Relaxed surfaces of LiCuO2 (C2/c)

Miller indices refer to the conventional cell with roughly a = 20.1 Å, b = 7.7 Å, c = 6.2 Å, beta = 115.6°. A slab's termination, or an adsorbate's site, needn't be the most stable one. Unless it was free, the lattice is the bulk crystal's, which may come from another functional.

A (131) slab (60 Cu, 60 Li and 120 O atoms), relaxed in r2SCAN+U with the first 91 atoms held:
240
Lattice="10.0246 0 0 3.469 19.206 0 0 0 25.5243" pbc="T T F"
Cu 3.796 7.992 10.729
O 9.653 9.678 10.675
O 4.63 10.292 10.831
Li 5.972 11.761 10.791
O 2.991 0.016 10.868
Cu 9.233 2.064 10.913
O 6.865 13.578 10.921
Cu 4.112 2.506 11.031
O 10.163 4.529 11.046
Cu 10.85 12.116 11.011
O 5.217 4.902 11.068
Li 1.177 6.473 11.328
Cu 6.189 6.473 11.328
Cu 2.911 16.076 11.328
Cu 7.924 16.076 11.328
O 3.746 17.744 11.272
O 12.101 14.408 11.383
Cu 1.528 0.831 11.645
O 7.162 8.044 11.588
O 2.216 8.417 11.61
Cu 8.266 10.44 11.625
Cu 3.145 10.882 11.743
O 8.982 18.574 11.735
O 7.749 2.654 11.825
O 9.387 12.931 11.787
Li 6.406 1.185 11.864
Cu 8.583 4.955 11.927
O 2.725 3.269 11.981
Li 5.419 14.584 12.028
Li 3.479 5.266 12.109
O 4.142 13.068 12.217
Li 10.247 14.854 12.157
O 6.338 16.382 12.217
O 10.091 1.554 12.45
O 9.66 7.316 12.398
O 4.342 7.516 12.412
Li 5.592 9.326 12.463
Li 10.604 9.326 12.463
O 6.841 11.137 12.514
O 11.548 11.337 12.528
O 11.117 17.099 12.476
Cu 7.326 18.929 12.463
Li 12.338 18.929 12.463
O 4.846 2.271 12.709
O 7.041 5.585 12.709
Li 0.936 3.799 12.769
Li 7.704 13.387 12.817
Li 5.764 4.069 12.897
O 8.458 15.384 12.945
Cu 2.6 13.698 12.998
O 1.796 5.722 13.138
O 3.435 15.999 13.101
Li 4.777 17.468 13.061
O 2.201 0.079 13.191
Cu 8.038 7.771 13.183
Cu 2.917 8.213 13.301
O 8.967 10.236 13.316
O 4.022 10.609 13.338
Cu 9.655 17.822 13.281
O 9.107 4.245 13.542
Cu 3.259 2.577 13.598
Cu 8.272 2.577 13.598
Cu 4.994 12.18 13.598
Li 10.006 12.18 13.598
O 7.437 0.909 13.653
Cu 10.357 6.537 13.915
O 5.966 13.751 13.858
O 11.045 14.124 13.879
Cu 7.071 16.147 13.894
O 4.318 5.075 14.005
Cu 11.975 16.589 14.013
Li 5.211 6.892 14.134
O 6.553 8.361 14.095
O 8.192 18.637 14.057
Cu 7.387 10.661 14.197
Li 0.755 1.084 14.298
O 11.554 8.975 14.251
Li 5.583 1.355 14.427
Li 2.284 10.972 14.379
O 1.673 2.883 14.486
O 12.971 18.775 14.487
O 6.453 3.6 14.745
Cu 2.662 5.43 14.733
Li 7.674 5.43 14.733
O 8.895 7.26 14.72
O 8.464 13.023 14.668
O 3.147 13.222 14.682
Li 4.396 15.033 14.733
Li 9.409 15.033 14.733
O 5.645 16.843 14.784
O 10.353 17.043 14.798
O 8.197 16.814 7.184
O 1.586 1.39 7.306
O 1.453 7.419 7.287
Li 2.166 9.185 7.34
O 3.084 10.883 7.449
Li 2.218 3.253 7.549
O 6.557 1.825 7.601
Cu 8.397 18.527 7.585
Cu 4.299 19.056 7.596
Li 7.4 3.552 7.702
O 8.45 11.401 7.673
Li 9.303 13.53 7.668
O 8.583 4.979 7.792
Cu 3.521 12.596 7.799
O 3.664 5.891 7.905
O 5.373 15.035 7.871
O 10.182 15.344 7.899
Li 6.367 16.625 7.942
O 4.186 0.836 8.035
Li 6.557 11.167 8.029
Li 11.168 17.048 7.971
O 12.564 18.787 7.97
Cu 9.949 7.927 8.096
O 5.531 9.534 8.134
O 10.438 9.768 8.075
Li 4.614 7.778 8.151
O 2.924 14.147 8.33
Li 10.116 2.299 8.39
Cu 4.999 2.445 8.354
Li 11.276 11.435 8.411
O 0.872 4.002 8.526
O 5.723 4.142 8.544
Li 7.562 6.353 8.54
O 7.689 13.666 8.615
Cu 3.819 15.718 8.58
O 4.563 17.507 8.625
Cu 2.08 6.373 8.657
O 8.272 8.106 8.699
Cu 8.786 16.052 8.747
O 9.84 18.5 8.71
O 4.875 12.05 8.908
Cu 7.356 0.875 8.955
Cu 8.966 10.344 9.014
Cu 4.066 10.38 9.028
Li 2.531 1.197 9.089
O 3.192 8.753 9.134
O 8.373 2.384 9.305
O 3.441 2.889 9.325
Cu 9.474 4.789 9.321
Cu 4.406 5.144 9.408
O 10.469 6.745 9.438
O 10.213 12.849 9.446
Cu 6.134 14.307 9.376
Li 11.184 14.642 9.417
Li 6.644 8.908 9.616
O 12.342 16.261 9.553
O 7.368 16.769 9.71
Cu 13.126 18.343 9.65
O 5.35 7.368 9.952
Li 11.486 9.392 10.009
O 7.478 10.731 9.996
Li 8.284 19.189 9.99
O 0.779 1.453 10.105
Li 6.728 3.631 10.244
Li 1.853 3.883 10.188
O 7.992 5.416 10.25
O 2.809 5.696 10.211
O 2.26 11.304 10.17
Cu 8.525 13.232 10.183
O 5.576 1.782 10.307
O 4.786 15.035 10.314
Li 3.537 13.495 10.351
O 9.489 15.735 10.437
O 11.626 19.127 10.378
Li 5.6 17.249 10.494
Li 8.885 7.733 10.557
Li 10.38 17.549 10.614
Li 6.421 19.113 14.871
O 3.705 7.929 14.959
Li 9.87 9.684 14.995
O 5.862 11.328 14.978
Li 4.828 9.696 15.09
O 3.674 1.746 15.198
Cu 7.912 0.143 15.255
Li 10.216 3.927 15.25
O 10.609 11.529 15.303
O 8.789 2.506 15.356
Cu 6.813 13.447 15.433
Cu 4.948 4.223 15.544
O 11.053 5.844 15.463
Cu 11.775 13.96 15.574
O 7.832 15.901 15.568
Li 8.642 17.667 15.634
O 12.94 16.326 15.65
O 8.012 10.014 15.795
Cu 2.166 8.359 15.881
Cu 7.167 8.351 15.908
Cu 3.815 17.955 15.902
O 6.35 0.703 16.072
O 1.182 0.353 16.195
Cu 2.254 2.447 16.186
Cu 9.166 12.199 16.157
Cu 7.248 2.897 16.286
O 6.423 6.653 16.253
O 3.469 4.982 16.389
O 5.338 14.155 16.383
Cu 6.31 16.397 16.471
Li 4.399 6.723 16.65
Li 9.885 7.317 16.645
O 10.355 14.631 16.592
O 3.169 10.64 16.698
Li 4.774 1.492 16.824
O 10.744 9.043 16.758
Li 11.179 16.503 16.828
Li 3.988 12.473 16.866
O 11.692 18.61 16.913
Li 9.771 1.555 16.951
O 5.501 3.262 16.994
O 5.637 9.535 16.99
O 7.69 12.952 16.968
Li 8.528 14.686 17.015
O 0.876 3.404 17.092
Li 6.443 11.235 17.065
Li 3.722 15.272 17.109
Li 1.436 5.252 17.225
Cu 11.443 10.791 17.168
O 2.604 13.774 17.214
O 5.012 17.383 17.285
O 8.145 8.082 17.431
Cu 9.94 18.719 17.43
Cu 6.06 19.115 17.428
Cu 7.833 6.321 17.509
O 2.881 7.789 17.467
Cu 4.011 9.223 17.473
Li 9.06 9.695 17.506
O 7.963 18.46 17.522
O 3.03 1.71 17.679
O 8.275 2.399 17.746
Cu 11.034 13.078 17.737
Cu 9.153 3.983 17.777
O 7.487 4.646 17.846
O 9.872 11.588 17.779
Li 3.888 3.542 17.875
O 9.602 5.78 17.885
Cu 6.09 13.964 18.077
O 6.958 15.636 18.069
O 5.343 12.44 18.244
Cu 8.367 16.774 18.443
O 10.097 17.28 18.469

A (110) slab (24 Cu, 24 Li and 48 O atoms), relaxed in r2SCAN+U with the first 36 atoms held:
96
Lattice="6.2566 0 0 1.9151 9.84 0 0 0 28.1718" pbc="T T F"
O 5.352 0.001 11.621
O 5.427 5.321 11.744
O 2.224 0.073 11.789
O 2.389 4.91 11.764
Cu 1.158 3.66 12.245
Li 2.544 8.634 12.172
Li 4.386 3.635 12.298
Li 5.672 8.679 12.278
O 6.11 2.424 12.665
O 3.275 2.029 12.834
O 3.614 7.058 12.752
O 6.742 7.169 13.014
Cu 1.97 0.869 13.435
Cu 2.461 5.77 13.381
Li 4.999 0.925 13.453
Cu 5.589 5.823 13.507
O 1.451 4.314 13.942
O 2.655 9.497 14.003
O 4.58 4.41 14.168
O 5.873 9.197 14.286
Li 3.128 3.026 14.625
Li 6.257 3.026 14.625
Li 4.086 7.946 14.625
Cu 7.214 7.946 14.625
O 2.299 6.694 14.964
O 1.677 1.641 15.082
O 5.517 6.394 15.247
O 4.805 1.737 15.308
Cu 0.667 0.228 15.743
Li 1.258 5.126 15.797
Cu 4.287 5.182 15.815
Cu 3.796 0.281 15.869
O 7.687 8.722 16.237
O 2.982 4.022 16.416
O 4.558 8.833 16.498
O 6.403 3.627 16.585
O 4.619 1.009 7.248
O 5.77 5.907 7.312
Li 8.096 9.726 7.547
Li 4.245 4.613 7.673
Li 5.184 9.531 7.669
Cu 7.06 4.71 7.805
O 2.273 3.71 7.968
O 3.464 8.557 7.955
O 5.661 3.353 8.202
O 6.894 8.32 8.239
Cu 2.472 7.247 8.613
Cu 4.395 2.059 8.651
Li 1.208 2.265 8.716
Cu 5.672 6.98 8.766
O 1.514 5.798 9.122
O 3.043 0.949 9.299
O 4.442 5.792 9.4
O 0.18 0.577 9.504
Li 2.609 4.22 9.843
Li 3.76 9.267 9.831
Cu 7.05 9.149 9.916
Li 5.573 4.136 10.021
O 4.079 2.912 10.325
O 5.796 7.911 10.371
O 2.792 7.577 10.457
O 0.925 3.021 10.551
Cu 3.149 1.505 11.052
Cu 6.262 1.508 11.078
Cu 4.083 6.438 11.081
Li 7.216 6.416 11.08
Li 2.485 7.189 16.925
Cu 5.113 2.387 17.017
Li 1.797 2.453 17.001
Li 5.586 7.226 17.066
O 0.866 0.764 17.511
O 3.973 1.057 17.544
O 4.043 5.973 17.46
O 7.2 6.064 17.643
Li 7.427 9.547 17.929
Cu 3.165 4.524 18.197
Cu 6.29 4.559 18.178
Cu 4.077 9.441 18.161
O 5.339 3.074 18.718
O 2.355 8.026 18.821
O 2.271 3.099 18.948
O 5.174 8.146 18.877
Li 3.751 1.883 19.348
Li 3.888 6.815 19.254
Cu 7.267 6.907 19.293
Li 0.439 1.951 19.714
O 6.327 5.426 19.838
O 2.005 0.242 19.928
O 3.275 5.134 19.94
Cu 5.732 9.244 20.256
Cu 2.194 9.255 20.334
Cu 1.724 4.235 20.399
O 5.102 0.758 20.54
Li 5.076 4.174 20.565
O 7.078 8.064 20.763
O 6.735 3.253 21.072

A (021) slab (48 Cu, 48 Li and 96 O atoms), relaxed in r2SCAN+U with the first 76 atoms held:
192
Lattice="10.0246 0 0 4.6642 13.689 0 0 0 27.8909" pbc="T T F"
O 10.178 11.305 11.468
O 10.163 2.82 11.644
O 7.533 9.063 11.579
Cu 6.192 12.762 11.621
O 5.217 3.184 11.728
Li 8.899 6.01 11.674
Cu 3.796 6.287 11.905
Li 11.07 13.075 11.896
O 12.312 9.728 11.954
O 7.749 0.842 12.101
O 9.653 7.959 12.132
Cu 6.189 4.69 12.244
Li 11.201 4.69 12.244
Cu 8.521 11.534 12.244
Li 13.534 11.534 12.244
O 2.725 1.421 12.357
O 4.63 8.538 12.387
O 4.73 13.341 12.535
Cu 8.583 3.093 12.584
Li 5.972 9.994 12.592
Li 3.479 3.37 12.814
O 7.162 6.196 12.761
O 12.24 6.56 12.845
O 4.846 0.317 12.91
Cu 10.85 10.307 12.867
O 6.865 11.764 13.021
Li 0.936 1.814 13.222
Cu 8.266 8.553 13.195
Li 5.764 2.059 13.394
O 9.66 5.344 13.439
Cu 3.145 8.969 13.385
O 7.041 3.585 13.459
O 4.342 5.539 13.486
O 12.101 12.506 13.615
Cu 3.259 0.471 13.837
Cu 8.272 0.471 13.837
Li 5.592 7.316 13.837
Li 10.604 7.316 13.837
O 9.387 10.982 13.768
O 1.796 3.649 13.905
O 9.107 2.125 14.058
O 6.841 9.093 14.187
O 11.548 9.287 14.234
O 4.142 11.046 14.215
Cu 8.038 5.662 14.289
Li 5.419 12.572 14.28
Cu 2.917 6.078 14.479
Li 10.247 12.817 14.452
O 4.318 2.867 14.652
O 1.673 0.625 14.764
Cu 10.357 4.324 14.806
O 8.967 8.071 14.829
O 4.022 8.435 14.912
Li 7.704 11.261 14.859
O 6.453 1.29 15.138
Li 5.211 4.637 15.081
Cu 12.625 11.538 15.09
O 6.553 6.093 15.286
O 8.458 13.21 15.316
Cu 2.662 3.097 15.429
Li 7.674 3.097 15.429
Cu 4.994 9.941 15.429
Li 10.006 9.941 15.429
O 11.554 6.673 15.542
O 8.795 0.1 15.572
O 8.895 4.903 15.72
Li 10.138 1.556 15.777
Cu 7.387 8.344 15.768
O 5.966 11.447 15.946
Li 12.309 8.621 15.999
O 11.045 11.811 16.029
Cu 4.991 1.869 16.052
O 3.65 5.568 16.094
O 11.03 3.326 16.206
Cu 2.406 0.115 16.379
Li 9.765 7.065 16.406
O 6.92 9.051 7.126
O 11.538 9.3 7.307
O 9.331 7.899 7.708
Li 7.576 10.691 7.723
O 6.365 0.629 7.923
Li 6.97 2.504 7.884
Li 9.335 1.688 8.188
Cu 7.571 7.78 8.244
Cu 5.478 9.342 8.153
Cu 10.119 9.682 8.189
O 11.57 6.358 8.323
O 5.805 11.163 8.261
O 8.515 3.358 8.45
O 10.681 11.545 8.539
Li 12.325 8.131 8.634
O 3.618 4.707 8.776
O 5.832 7.648 8.793
Cu 5.036 1.236 8.954
Cu 9.916 6.637 8.981
O 3.868 9.67 9
Cu 11.867 13.003 8.951
Li 1.761 0.724 9.099
O 5.659 3.043 9.061
O 10.773 2.256 9.183
Li 4.562 6.336 9.245
O 8.608 10.043 9.245
Li 7.568 4.759 9.294
Cu 4.403 11.566 9.344
O 8.202 0.765 9.542
O 8.141 6.605 9.54
Cu 2.084 5.188 9.601
O 3.402 1.442 9.757
Li 9.33 11.896 9.781
O 10.788 8.821 9.927
Cu 9.432 3.147 9.999
O 5.208 13.239 10.039
Cu 4.351 3.76 10.137
O 12.832 11.949 10.124
Li 6.87 10.481 10.224
Li 11.579 10.541 10.175
O 9.993 13.643 10.287
O 10.531 5.671 10.417
O 3.333 7.374 10.428
Li 6.802 2.324 10.648
Li 1.902 2.517 10.685
Cu 4.196 9.015 10.71
Cu 9.151 8.982 10.685
O 7.654 12.138 10.751
Li 6.68 7.285 10.864
Cu 9.147 0.278 11.039
O 8.044 3.875 10.996
O 2.766 4.195 11.027
O 5.353 5.821 11.045
O 5.06 10.565 11.073
Cu 4.064 0.751 11.307
Li 11.526 7.643 11.276
Cu 7.363 0.585 16.585
O 6.096 4.071 16.602
Li 4.578 7.291 16.629
O 8.431 10.546 16.606
O 5.846 8.839 16.656
O 13.175 10.823 16.688
Li 9.323 12.317 16.946
Li 4.402 12.589 16.896
O 3.513 2.497 16.952
Cu 7.009 5.602 16.992
Cu 2.048 5.688 16.997
O 10.598 8.843 17.09
O 7.901 7.283 17.276
O 1.043 0.732 17.409
O 8.311 2.558 17.377
Li 9.525 4.101 17.449
Cu 6.814 10.879 17.44
Li 4.261 4.215 17.503
O 5.919 1.254 17.632
Cu 11.757 11.371 17.706
O 10.473 5.866 17.915
O 3.161 8.104 17.88
Li 1.652 2.851 17.975
Cu 9.127 9.511 17.981
O 7.874 13.426 18.036
O 8.229 0.001 18.107
Li 4.013 9.879 18.228
Cu 6.753 2.938 18.253
O 2.582 4.66 18.408
O 5.301 11.382 18.376
Li 4.191 1.637 18.526
O 5.44 6.693 18.54
Cu 9.234 1.532 18.618
Cu 11.504 8.255 18.61
O 7.349 4.737 18.726
Li 6.344 8.404 18.675
O 10.284 11.998 18.702
O 7.668 10.162 18.893
Li 11.155 13.607 18.922
Cu 6.267 13.629 18.979
O 10.127 3.061 19.07
Li 9.109 6.874 19.121
O 5.345 3.242 19.344
Cu 3.809 7.033 19.28
O 12.601 10.909 19.341
Li 8.42 11.992 19.343
Li 13.749 12.462 19.375
Cu 5.658 5.108 19.459
Cu 11.191 5.166 19.458
O 9.884 8.691 19.453
O 10.082 0.387 19.799
Cu 10.788 10.401 19.78
Li 8.85 4.122 19.99
O 5.077 9.405 19.978
Cu 5.911 10.944 20.044
O 12.33 7.656 20.113
O 6.802 12.49 20.318
O 9.81 5.632 20.369
O 4.296 5.721 20.426
Li 3.267 9.356 20.479

A (21-1) slab (60 Cu, 60 Li and 120 O atoms), relaxed in r2SCAN+U with the first 102 atoms held:
240
Lattice="9.9342 0 0 2.4123 18.3469 0 0 0 27.7647" pbc="T T F"
O 9.698 5.53 11.349
Li 2.835 8.549 11.403
Li 7.844 8.544 11.369
O 5.645 11.668 11.402
Cu 4.116 17.691 11.476
Cu 9.101 17.688 11.462
O 4.95 2.392 11.713
Li 5.588 7.142 11.834
O 3.641 10.341 11.896
O 10.932 11.591 11.865
Cu 6.826 16.24 11.87
Li 11.671 16.328 11.906
Cu 10.481 7.08 11.955
O 8.438 10.363 12.032
Cu 3.045 5.572 12.111
Cu 8.012 5.572 12.111
Li 4.251 14.745 12.111
Li 9.218 14.745 12.111
O 7.587 0.781 12.19
O 2.449 0.803 12.326
Cu 5.544 4.063 12.268
Li 6.765 13.163 12.317
Li 10.437 4.001 12.388
Cu 11.611 13.251 12.353
O 7.504 17.9 12.357
O 11.074 8.752 12.509
Cu 4.387 11.8 12.746
Li 3.255 2.594 12.819
Cu 9.336 11.802 12.76
O 2.857 17.823 12.82
Li 8.18 2.6 12.853
O 6.327 5.614 12.873
O 6.477 8.668 12.934
O 2.345 14.816 13.05
O 9.109 7.43 13.119
O 4.029 4.455 13.237
O 4.086 7.438 13.163
O 5.515 16.22 13.161
Cu 0.944 1.182 13.31
Li 5.911 1.182 13.31
Li 2.15 10.356 13.31
Cu 7.117 10.356 13.31
O 10.205 16.256 13.383
O 8.718 4.492 13.459
O 5.125 13.281 13.501
O 10.148 13.273 13.457
O 1.955 5.895 13.57
O 7.757 12.043 13.686
O 7.907 15.098 13.747
O 1.442 2.888 13.8
Li 6.054 18.111 13.767
Li 10.978 18.117 13.801
Cu 4.898 8.909 13.86
Cu 9.847 8.911 13.874
O 3.159 11.96 14.111
Li 3.797 16.71 14.232
O 9.372 1.561 14.294
O 6.729 2.811 14.263
Cu 2.623 7.46 14.267
Li 7.468 7.548 14.303
O 4.235 1.584 14.43
Cu 8.69 16.648 14.352
Li 5.015 5.966 14.509
Li 9.982 5.966 14.509
Cu 6.221 15.139 14.509
Cu 11.189 15.139 14.509
O 5.796 10.348 14.588
Li 2.562 4.384 14.714
O 10.593 10.37 14.724
Cu 3.753 13.631 14.665
Cu 7.407 4.471 14.75
O 3.301 9.121 14.754
Li 8.646 13.569 14.786
O 9.284 18.319 14.907
Cu 10.118 3.021 15.144
Cu 5.133 3.023 15.158
O 8.588 9.044 15.218
Li 11.399 12.162 15.217
Li 6.389 12.168 15.251
O 4.536 15.181 15.271
O 4.686 18.236 15.331
O 8.076 6.037 15.447
O 7.318 16.998 15.516
O 1.312 7.44 15.559
O 2.238 14.023 15.634
O 2.295 17.005 15.561
Cu 2.914 1.576 15.708
Li 7.881 1.576 15.708
Li 4.12 10.75 15.708
Cu 9.087 10.75 15.708
O 6.002 7.477 15.781
O 0.922 4.501 15.899
O 5.945 4.494 15.854
O 6.928 14.059 15.856
O 10.098 15.463 15.968
O 3.554 3.264 16.084
O 3.704 6.318 16.145
Li 1.851 9.332 16.165
Li 6.775 9.337 16.199
O 9.586 12.456 16.197
Cu 0.695 0.129 16.258
Cu 5.644 0.132 16.272
O 7.228 10.608 7.348
Li 7.947 15.559 7.459
Li 5.133 14.175 7.596
O 4.922 9.157 7.689
Cu 5.488 10.873 7.869
O 5.983 12.616 7.886
Cu 7.757 12.198 7.994
O 8.826 17.063 8.01
O 2.596 7.813 8.255
O 8.332 13.921 8.35
Cu 6.798 0.332 8.521
O 10.205 6.598 8.452
O 11.635 15.538 8.516
O 5.326 6.603 8.63
Cu 3.298 9.437 8.571
O 6.279 15.478 8.575
Li 8.311 9.708 8.694
O 3.913 11.151 8.782
Li 2.162 0.395 8.911
O 7.382 1.966 9.012
O 8.267 5.059 8.985
Cu 10.93 8.143 9.012
O 9.137 11.464 8.991
O 3.974 14.331 9.001
Cu 5.863 8.156 9.114
Li 9.903 15.872 9.242
Li 7.265 17.129 9.297
Li 12.156 17.098 9.349
Li 3.612 6.678 9.435
Cu 8.705 6.697 9.465
O 5.377 0.69 9.572
O 2.789 1.954 9.562
Li 6.468 5.366 9.594
Cu 4.773 15.842 9.582
O 0.382 0.635 9.677
O 1.848 9.637 9.691
Cu 7.215 14.322 9.739
Cu 2.275 14.352 9.705
Li 8.416 3.423 9.778
Li 0.968 5.383 9.81
O 9.277 8.456 9.804
Li 4.598 12.652 9.845
Cu 9.743 12.908 9.851
O 6.663 9.603 9.959
O 5.379 17.51 10.099
Cu 3.496 3.489 10.222
Cu 1.12 2.223 10.269
Cu 6.134 2.202 10.315
Li 2.549 11.252 10.49
O 10.539 14.396 10.486
O 10.662 17.435 10.527
O 4.086 5.134 10.63
O 4.643 8.224 10.609
Li 7.504 11.294 10.613
O 3.388 16.212 10.723
O 1.739 3.842 10.752
O 7.358 6.714 10.776
O 8.281 16.214 10.762
Cu 8.885 0.773 10.865
O 8.153 13.222 10.873
Li 3.943 0.739 10.983
O 6.852 3.735 11.005
O 2.065 6.685 11
Li 10.242 9.833 10.966
Cu 5.162 9.94 10.958
O 2.957 13.193 11.035
O 9.483 2.48 11.175
O 6.128 14.691 11.178
O 8.906 3.111 16.56
O 4.902 12.486 16.587
O 7.563 11.095 16.663
Cu 10.739 17.013 16.654
Li 8.219 15.423 16.837
Li 5.619 17.269 16.822
Cu 2.02 6.31 16.924
Cu 7.036 6.357 16.898
Cu 4.543 7.782 16.853
Li 9.64 7.942 16.919
Li 3.101 15.407 16.855
O 1.572 1.591 16.966
Li 4.422 4.847 17.14
Cu 9.476 4.822 17.079
O 2.658 10.978 17.066
Li 10.664 13.907 17.1
Cu 5.618 14.096 17.145
O 6.432 1.591 17.17
O 9.059 0.259 17.273
Li 6.983 3.571 17.327
Li 2.263 3.471 17.515
Cu 8.293 12.549 17.537
Cu 3.402 12.596 17.649
O 4.418 0.252 17.659
O 10.295 6.3 17.665
O 5.384 9.245 17.732
O 6.285 15.708 17.783
Li 9.828 1.998 17.915
O 3.148 8.209 17.942
O 10.517 9.505 17.852
O 9.418 17.06 17.949
O 7.925 5.143 17.975
Cu 4.892 1.973 18.143
O 2.756 5.146 18.218
Cu 11.113 11.174 18.178
Li 7.475 0.523 18.31
O 6.033 6.769 18.338
O 9.01 14.047 18.291
O 4.128 14.181 18.259
Cu 3.763 9.86 18.444
Li 6.252 11.054 18.471
O 1.792 12.885 18.479
O 11.843 15.995 18.51
O 5.495 3.621 18.646
O 8.482 7.992 18.635
O 4.358 17.331 18.624
Li 7.601 17.089 18.691
Cu 6.724 8.389 18.785
O 6.95 12.826 18.765
Li 2.232 0.92 18.859
Cu 9.024 9.685 18.909
Cu 2.545 17.677 18.889
O 3.344 2.426 18.987
Li 3.459 6.644 19.235
O 4.419 11.286 19.233
O 9.677 11.362 19.229
Cu 5.197 15.897 19.32
Cu 10.126 15.925 19.285
O 0.394 0.974 19.426
Cu 3.9 4.078 19.542
Li 6.343 5.307 19.481
O 7.341 9.882 19.545
Cu 7.634 14.381 19.463
Li 2.401 14.451 19.478
Li 5.249 12.961 19.712
Li 10.125 13.136 19.778
O 8.418 15.919 19.997
O 4.553 5.485 20.273
O 6.05 14.701 20.317
O 10.761 14.763 20.457

A (010) slab (36 Cu, 36 Li and 72 O atoms), relaxed in r2SCAN+U with the first 72 atoms held:
144
Lattice="6.2566 0 0 -2.4263 18.1041 0 0 0 25.7146" pbc="T T F"
O 4.033 1.604 10.837
O 1.43 4.608 10.786
O 3.592 7.599 10.805
O 3.367 10.505 10.805
O -0.728 13.496 10.786
O 2.926 16.5 10.837
Cu 0 0 10.928
Cu 3.128 0 10.928
Li 2.499 2.931 10.871
Cu 2.582 6.04 10.86
Li -1.213 9.052 10.928
Li 1.915 9.052 10.928
Cu 4.376 12.064 10.86
Li -1.797 15.173 10.871
O 0.904 1.604 11.019
Li 5.628 2.931 10.986
Cu -0.546 6.04 10.997
Cu 1.248 12.064 10.997
Li 1.331 15.173 10.986
O -0.202 16.5 11.019
O 4.558 4.608 11.07
O 0.464 7.599 11.051
O 0.238 10.505 11.051
O 2.4 13.496 11.07
O 6.11 0.215 12.748
O 2.744 5.811 12.679
O 4.214 12.294 12.679
O 0.849 17.889 12.748
Cu 1.158 1.517 12.846
O -0.474 6.197 12.821
Li 3.786 7.579 12.83
Li 3.173 10.525 12.83
O 1.176 11.907 12.821
Cu -0.456 16.587 12.846
Li 4.386 1.473 12.885
O 2.389 2.855 12.893
Li 0.958 4.526 12.857
Cu 4.086 4.526 12.857
Cu 0.757 7.535 12.869
Cu -0.055 10.569 12.869
Li -0.256 13.578 12.857
Cu 2.873 13.578 12.857
O -1.687 15.249 12.893
Li 2.573 16.631 12.885
O 5.427 3.242 13.036
O 2.062 8.837 12.967
O 4.897 9.267 12.967
O 1.531 14.863 13.036
O 3.614 4.444 14.644
O 3.345 13.66 14.644
O 1.451 1.453 14.663
Cu 2.461 3.012 14.718
Li 2.544 6.121 14.729
O 1.011 7.448 14.695
O -0.309 10.656 14.695
Li 4.414 11.983 14.729
Cu -1.759 15.092 14.718
O -0.749 16.651 14.663
Li 0 0 14.786
Li 3.128 0 14.786
Li -0.584 6.121 14.844
Cu -1.213 9.052 14.786
Cu 1.915 9.052 14.786
Li 1.286 11.983 14.844
O 4.58 1.453 14.909
Cu 5.589 3.012 14.855
O 0.485 4.444 14.929
O 4.139 7.448 14.877
O 2.819 10.656 14.877
O 0.217 13.66 14.929
Cu 1.369 15.092 14.855
O 2.379 16.651 14.909
O 4.11 7.333 7.134
O 4.381 1.658 7.171
Cu 5.537 3.014 7.231
O 0.328 4.401 7.203
Cu 3.901 9.107 7.177
O 3.099 10.707 7.161
O 0.428 13.612 7.197
Cu 1.394 15.055 7.246
O 2.402 16.526 7.172
Li 1.41 18.05 7.201
Li -0.704 6.064 7.32
Li 1.62 12.036 7.323
O 5.018 8.925 8.677
O 2.2 3.179 8.879
O -1.476 14.911 8.862
Cu 4.101 1.639 8.996
O 5.173 3.1 8.99
Cu 0.968 4.511 8.988
O 2.639 6.155 9.041
Cu 3.893 7.459 8.973
O 1.782 9.278 8.981
Cu 3.017 10.61 8.999
Cu -0.259 13.555 8.977
O 1.796 15.036 8.993
Cu 2.834 16.52 8.983
O 2.98 0.176 9.055
Li 1.354 1.451 9.056
Li 3.717 4.434 9.135
Li 0.995 7.553 9.105
Li 0.137 10.364 9.081
O 4.26 11.963 9.054
Li -0.714 16.648 9.083
O -2.28 17.945 9.105
O -0.31 5.906 9.173
O 1.046 12.202 9.173
Li 3.247 13.682 9.152
O 2.259 3.15 16.542
O -1.523 14.958 16.541
Li 1.35 1.312 16.633
Li 4.46 4.63 16.562
Li 0.5 7.596 16.631
O -1.067 8.893 16.61
Li 2.504 13.486 16.58
Li -0.218 16.605 16.61
O 2.996 0.226 16.733
Cu 4.23 1.558 16.715
O 5.473 2.911 16.66
Cu 0.954 4.503 16.737
O 3.009 5.984 16.721
Cu 4.047 7.468 16.731
O 1.767 9.228 16.66
Li 0.141 10.503 16.659
Cu 2.888 10.691 16.719
O 3.96 12.152 16.724
Cu -0.246 13.563 16.726
O 1.426 15.207 16.674
Cu 2.68 16.511 16.741
O 0.987 12.231 16.836
O -0.263 5.859 16.853
O 3.805 17.977 17.038
Li 2.833 2.984 18.391
Li -1.917 15.117 18.394
Cu 5.114 0.055 18.537
O 1.641 4.56 18.517
Cu 2.608 6.003 18.469
O 3.615 7.474 18.542
Li 2.623 8.998 18.514
O 3.168 10.71 18.544
Cu 4.324 12.066 18.483
O -0.886 13.453 18.511
O 4.312 1.655 18.553
O 2.897 16.385 18.58
